Relaxed structures from a DFT study of the step GeH4(g) → GeH3* + H* (at neighbouring atoms of two dimers in one row (bare Ge and bare Ge)) on clean Si(001)-2×1

They can include metastable forms, forms that only their symmetry keeps from distorting, and reference structures, such as a clean host or a free molecule. Many lattices were held, and may come from another functional. Learned potentials proposed many of the starting structures, and made any amorphous part.

A slab (3 Ge, 36 H and 110 Si atoms), relaxed in r2SCAN+rVV10 with the first 64 atoms held:
149
Lattice="15.3748 0 0 0 15.3748 0 0 0 22" pbc="T T F"
H 1.922 0.789 4.75
H 5.766 0.789 4.75
H 9.609 0.789 4.75
H 13.453 0.789 4.75
H 1.922 3.055 4.75
H 5.766 3.055 4.75
H 9.609 3.055 4.75
H 13.453 3.055 4.75
H 1.922 4.633 4.75
H 5.766 4.633 4.75
H 9.609 4.633 4.75
H 13.453 4.633 4.75
H 1.922 6.899 4.75
H 5.766 6.899 4.75
H 9.609 6.899 4.75
H 13.453 6.899 4.75
H 1.922 8.476 4.75
H 5.766 8.476 4.75
H 9.609 8.476 4.75
H 13.453 8.476 4.75
H 1.922 10.742 4.75
H 5.766 10.742 4.75
H 9.609 10.742 4.75
H 13.453 10.742 4.75
H 1.922 12.32 4.75
H 5.766 12.32 4.75
H 9.609 12.32 4.75
H 13.453 12.32 4.75
H 1.922 14.586 4.75
H 5.766 14.586 4.75
H 9.609 14.586 4.75
H 13.453 14.586 4.75
Si 1.922 1.922 5.718
Si 5.766 1.922 5.718
Si 9.609 1.922 5.718
Si 13.453 1.922 5.718
Si 1.922 5.766 5.718
Si 5.766 5.766 5.718
Si 9.609 5.766 5.718
Si 13.453 5.766 5.718
Si 1.922 9.609 5.718
Si 5.766 9.609 5.718
Si 9.609 9.609 5.718
Si 13.453 9.609 5.718
Si 1.922 13.453 5.718
Si 5.766 13.453 5.718
Si 9.609 13.453 5.718
Si 13.453 13.453 5.718
Si 0 1.922 7.077
Si 3.844 1.922 7.077
Si 7.687 1.922 7.077
Si 11.531 1.922 7.077
Si 0 5.766 7.077
Si 3.844 5.766 7.077
Si 7.687 5.766 7.077
Si 11.531 5.766 7.077
Si 0 9.609 7.077
Si 3.844 9.609 7.077
Si 7.687 9.609 7.077
Si 11.531 9.609 7.077
Si 0 13.453 7.077
Si 3.844 13.453 7.077
Si 7.687 13.453 7.077
Si 11.531 13.453 7.077
Si 3.898 0.003 8.421
Si 11.589 -0.001 8.431
Si 15.357 0.002 8.428
Si 3.862 3.844 8.436
Si 7.629 3.845 8.436
Si 11.542 3.841 8.437
Si 15.31 3.843 8.43
Si 3.908 7.685 8.426
Si 7.681 7.693 8.447
Si 11.589 7.69 8.438
Si 15.362 7.686 8.432
Si 3.861 11.531 8.43
Si 7.632 11.529 8.432
Si 11.552 11.53 8.431
Si 15.314 11.531 8.427
Si 7.666 15.373 8.431
Si 1.949 0.002 9.684
Si 9.633 0.003 9.691
Si 1.889 3.845 9.686
Si 9.58 3.854 9.703
Si 1.957 7.684 9.686
Si 9.649 7.693 9.725
Si 1.893 11.529 9.685
Si 9.589 11.509 9.693
Si 5.779 0.015 9.87
Si 13.482 0.008 9.879
Si 13.424 3.844 9.885
Si 5.739 3.853 9.891
Si 5.788 7.677 9.884
Si 13.486 7.677 9.882
Si 5.74 11.525 9.881
Si 13.43 11.527 9.882
Si 1.918 1.923 11.01
Si 9.605 1.919 11.022
Si 1.922 5.765 11.017
Si 9.59 5.764 11.038
Si 1.923 9.607 11.008
Si 9.613 13.438 10.991
Si 1.917 13.453 11.005
Si 9.601 9.627 11.063
Si 5.759 1.926 11.29
Si 13.449 1.923 11.294
Si 5.782 5.766 11.312
Si 13.444 5.76 11.295
Si 5.75 9.6 11.283
Si 13.467 9.6 11.279
Si 5.726 13.468 11.257
Si 13.468 13.459 11.273
Si 3.732 1.821 12.543
Si 11.421 1.825 12.548
Si 0.102 2.03 12.545
Si 0.1 5.656 12.544
Si 3.744 5.873 12.546
Si 3.734 9.498 12.545
Si 7.768 9.565 12.519
Si 0.11 9.709 12.538
Si 0.107 13.349 12.541
Si 7.757 13.463 12.469
Si 3.725 13.566 12.544
Si 11.441 13.568 12.51
Si 7.775 2.056 12.556
Si 7.814 5.706 12.552
Si 11.423 5.872 12.553
Si 11.475 9.45 12.569
Si 0.987 0.004 13.278
Si 8.692 0.058 13.272
Si 2.852 3.85 13.28
Si 10.525 3.855 13.273
Si 0.986 7.68 13.28
Si 2.854 11.529 13.272
Si 10.748 11.504 13.293
Ge 8.364 11.532 13.747
Ge 8.439 7.66 13.804
Si 3.213 0.006 14.003
Si 0.627 3.844 14.001
Si 8.304 3.869 13.976
Si 3.211 7.685 14.002
Si 10.924 7.663 14.037
Si 0.628 11.529 13.992
Si 10.913 15.369 13.991
H 7.767 7.686 15.192
H 6.177 11.434 16.118
Ge 7.695 11.604 16.069
H 8.078 12.954 16.671
H 8.364 10.474 16.845

A slab (3 Ge, 36 H and 110 Si atoms), relaxed in rev-vdW-DF2 with the first 64 atoms held:
149
Lattice="15.3748 0 0 0 15.3748 0 0 0 22" pbc="T T F"
H 1.922 0.789 4.75
H 5.766 0.789 4.75
H 9.609 0.789 4.75
H 13.453 0.789 4.75
H 1.922 3.055 4.75
H 5.766 3.055 4.75
H 9.609 3.055 4.75
H 13.453 3.055 4.75
H 1.922 4.633 4.75
H 5.766 4.633 4.75
H 9.609 4.633 4.75
H 13.453 4.633 4.75
H 1.922 6.899 4.75
H 5.766 6.899 4.75
H 9.609 6.899 4.75
H 13.453 6.899 4.75
H 1.922 8.476 4.75
H 5.766 8.476 4.75
H 9.609 8.476 4.75
H 13.453 8.476 4.75
H 1.922 10.742 4.75
H 5.766 10.742 4.75
H 9.609 10.742 4.75
H 13.453 10.742 4.75
H 1.922 12.32 4.75
H 5.766 12.32 4.75
H 9.609 12.32 4.75
H 13.453 12.32 4.75
H 1.922 14.586 4.75
H 5.766 14.586 4.75
H 9.609 14.586 4.75
H 13.453 14.586 4.75
Si 1.922 1.922 5.718
Si 5.766 1.922 5.718
Si 9.609 1.922 5.718
Si 13.453 1.922 5.718
Si 1.922 5.766 5.718
Si 5.766 5.766 5.718
Si 9.609 5.766 5.718
Si 13.453 5.766 5.718
Si 1.922 9.609 5.718
Si 5.766 9.609 5.718
Si 9.609 9.609 5.718
Si 13.453 9.609 5.718
Si 1.922 13.453 5.718
Si 5.766 13.453 5.718
Si 9.609 13.453 5.718
Si 13.453 13.453 5.718
Si 0 1.922 7.077
Si 3.844 1.922 7.077
Si 7.687 1.922 7.077
Si 11.531 1.922 7.077
Si 0 5.766 7.077
Si 3.844 5.766 7.077
Si 7.687 5.766 7.077
Si 11.531 5.766 7.077
Si 0 9.609 7.077
Si 3.844 9.609 7.077
Si 7.687 9.609 7.077
Si 11.531 9.609 7.077
Si 0 13.453 7.077
Si 3.844 13.453 7.077
Si 7.687 13.453 7.077
Si 11.531 13.453 7.077
Si 3.896 0.004 8.434
Si 11.59 -0.001 8.443
Si 15.358 0.002 8.44
Si 3.861 3.844 8.448
Si 7.629 3.844 8.449
Si 11.541 3.841 8.449
Si 15.31 3.843 8.443
Si 3.908 7.684 8.439
Si 11.591 7.69 8.449
Si 15.364 7.685 8.444
Si 3.861 11.531 8.442
Si 7.633 11.529 8.445
Si 11.552 11.53 8.443
Si 15.315 11.531 8.44
Si 7.667 15.373 8.442
Si 7.681 7.693 8.458
Si 1.947 0.003 9.711
Si 9.633 0.004 9.716
Si 1.89 3.845 9.713
Si 9.581 3.854 9.73
Si 1.956 7.684 9.712
Si 9.65 7.69 9.747
Si 1.895 11.529 9.711
Si 9.592 11.508 9.719
Si 5.78 0.017 9.887
Si 13.483 0.009 9.899
Si 13.422 3.844 9.906
Si 5.737 3.853 9.911
Si 5.789 7.676 9.903
Si 13.487 7.676 9.901
Si 5.739 11.525 9.901
Si 13.429 11.527 9.901
Si 1.917 1.923 11.049
Si 1.922 9.607 11.046
Si 9.614 13.438 11.028
Si 1.917 13.453 11.042
Si 9.606 1.918 11.06
Si 1.922 5.765 11.055
Si 9.591 5.764 11.076
Si 9.6 9.624 11.096
Si 5.758 1.926 11.318
Si 13.448 1.923 11.323
Si 5.781 5.766 11.34
Si 13.442 5.759 11.324
Si 5.747 9.6 11.309
Si 13.465 9.6 11.306
Si 5.722 13.469 11.282
Si 13.469 13.459 11.3
Si 7.75 13.468 12.508
Si 3.737 1.812 12.589
Si 11.426 1.816 12.596
Si 0.096 2.038 12.592
Si 7.769 2.066 12.601
Si 0.093 5.646 12.589
Si 7.809 5.694 12.595
Si 3.748 5.883 12.592
Si 11.426 5.881 12.601
Si 11.475 9.434 12.61
Si 3.738 9.488 12.591
Si 7.762 9.555 12.559
Si 0.103 9.718 12.584
Si 0.102 13.339 12.586
Si 3.729 13.576 12.59
Si 11.447 13.582 12.555
Si 0.99 0.003 13.326
Si 8.698 0.063 13.322
Si 2.85 3.85 13.328
Si 10.521 3.853 13.32
Si 0.986 7.68 13.328
Si 2.852 11.529 13.319
Si 10.752 11.505 13.339
Ge 8.351 11.531 13.799
Ge 8.443 7.649 13.86
Si 3.232 0.006 14.095
Si 0.608 3.844 14.092
Si 8.284 3.87 14.065
Si 3.228 7.685 14.094
Si 10.948 7.661 14.135
Si 0.61 11.528 14.082
Si 10.935 15.37 14.087
H 7.746 7.679 15.253
Ge 7.657 11.618 16.132
H 6.123 11.464 16.167
H 8.05 12.978 16.738
H 8.31 10.476 16.928

A slab (3 Ge, 36 H and 110 Si atoms), relaxed in PBEsol with the first 64 atoms held:
149
Lattice="15.3748 0 0 0 15.3748 0 0 0 22" pbc="T T F"
H 1.922 0.789 4.75
H 5.766 0.789 4.75
H 9.609 0.789 4.75
H 13.453 0.789 4.75
H 1.922 3.055 4.75
H 5.766 3.055 4.75
H 9.609 3.055 4.75
H 13.453 3.055 4.75
H 1.922 4.633 4.75
H 5.766 4.633 4.75
H 9.609 4.633 4.75
H 13.453 4.633 4.75
H 1.922 6.899 4.75
H 5.766 6.899 4.75
H 9.609 6.899 4.75
H 13.453 6.899 4.75
H 1.922 8.476 4.75
H 5.766 8.476 4.75
H 9.609 8.476 4.75
H 13.453 8.476 4.75
H 1.922 10.742 4.75
H 5.766 10.742 4.75
H 9.609 10.742 4.75
H 13.453 10.742 4.75
H 1.922 12.32 4.75
H 5.766 12.32 4.75
H 9.609 12.32 4.75
H 13.453 12.32 4.75
H 1.922 14.586 4.75
H 5.766 14.586 4.75
H 9.609 14.586 4.75
H 13.453 14.586 4.75
Si 1.922 1.922 5.718
Si 5.766 1.922 5.718
Si 9.609 1.922 5.718
Si 13.453 1.922 5.718
Si 1.922 5.766 5.718
Si 5.766 5.766 5.718
Si 9.609 5.766 5.718
Si 13.453 5.766 5.718
Si 1.922 9.609 5.718
Si 5.766 9.609 5.718
Si 9.609 9.609 5.718
Si 13.453 9.609 5.718
Si 1.922 13.453 5.718
Si 5.766 13.453 5.718
Si 9.609 13.453 5.718
Si 13.453 13.453 5.718
Si 0 1.922 7.077
Si 3.844 1.922 7.077
Si 7.687 1.922 7.077
Si 11.531 1.922 7.077
Si 0 5.766 7.077
Si 3.844 5.766 7.077
Si 7.687 5.766 7.077
Si 11.531 5.766 7.077
Si 0 9.609 7.077
Si 3.844 9.609 7.077
Si 7.687 9.609 7.077
Si 11.531 9.609 7.077
Si 0 13.453 7.077
Si 3.844 13.453 7.077
Si 7.687 13.453 7.077
Si 11.531 13.453 7.077
Si 3.903 0.004 8.422
Si 7.668 -0.001 8.429
Si 11.595 0 8.431
Si 15.36 0.002 8.427
Si 3.861 3.844 8.436
Si 7.623 3.844 8.437
Si 11.541 3.841 8.436
Si 15.304 3.843 8.43
Si 3.916 7.685 8.427
Si 7.685 7.693 8.447
Si 11.594 7.69 8.439
Si 15.364 7.685 8.431
Si 3.861 11.53 8.431
Si 7.626 11.529 8.432
Si 11.551 11.53 8.43
Si 15.308 11.53 8.428
Si 1.951 0.003 9.685
Si 9.635 0.002 9.691
Si 1.887 3.845 9.687
Si 9.578 3.853 9.704
Si 1.96 7.683 9.685
Si 9.652 7.696 9.728
Si 1.891 11.529 9.685
Si 9.587 11.508 9.689
Si 5.785 0.017 9.868
Si 13.488 0.009 9.878
Si 13.418 3.844 9.885
Si 5.735 3.854 9.893
Si 5.795 7.677 9.885
Si 13.491 7.676 9.882
Si 5.736 11.524 9.884
Si 13.424 11.526 9.883
Si 1.918 1.923 11.015
Si 9.606 1.917 11.027
Si 1.922 5.765 11.021
Si 9.595 5.763 11.041
Si 1.921 9.607 11.011
Si 9.614 13.436 10.992
Si 1.917 13.453 11.008
Si 9.603 9.633 11.07
Si 5.759 1.926 11.287
Si 13.449 1.923 11.29
Si 5.785 5.768 11.311
Si 13.443 5.759 11.292
Si 5.75 9.598 11.283
Si 13.465 9.599 11.276
Si 5.722 13.47 11.252
Si 13.469 13.46 11.268
Si 3.737 1.805 12.542
Si 11.426 1.804 12.549
Si 0.098 2.046 12.545
Si 0.095 5.637 12.543
Si 3.749 5.894 12.544
Si 3.735 9.48 12.542
Si 7.766 9.56 12.526
Si 0.105 9.724 12.537
Si 0.104 13.331 12.539
Si 7.753 13.464 12.463
Si 3.727 13.587 12.544
Si 11.445 13.588 12.504
Si 7.771 2.077 12.557
Si 7.816 5.691 12.552
Si 11.427 5.884 12.557
Si 11.476 9.421 12.572
Si 0.999 0.003 13.229
Si 8.712 0.069 13.224
Si 2.843 3.853 13.229
Si 10.513 3.851 13.222
Si 0.995 7.678 13.232
Si 2.842 11.531 13.22
Si 10.736 11.499 13.222
Ge 8.37 11.535 13.744
Ge 8.45 7.647 13.797
Si 3.208 0.009 14.029
Si 0.633 3.843 14.023
Si 8.309 3.872 14.001
Si 3.205 7.686 14.025
Si 0.633 11.527 14.014
Si 10.916 15.365 14.023
Si 10.924 7.656 14.072
H 7.777 7.672 15.194
Ge 7.858 11.658 16.105
H 6.333 11.638 16.275
H 8.424 12.969 16.669
H 8.479 10.461 16.833
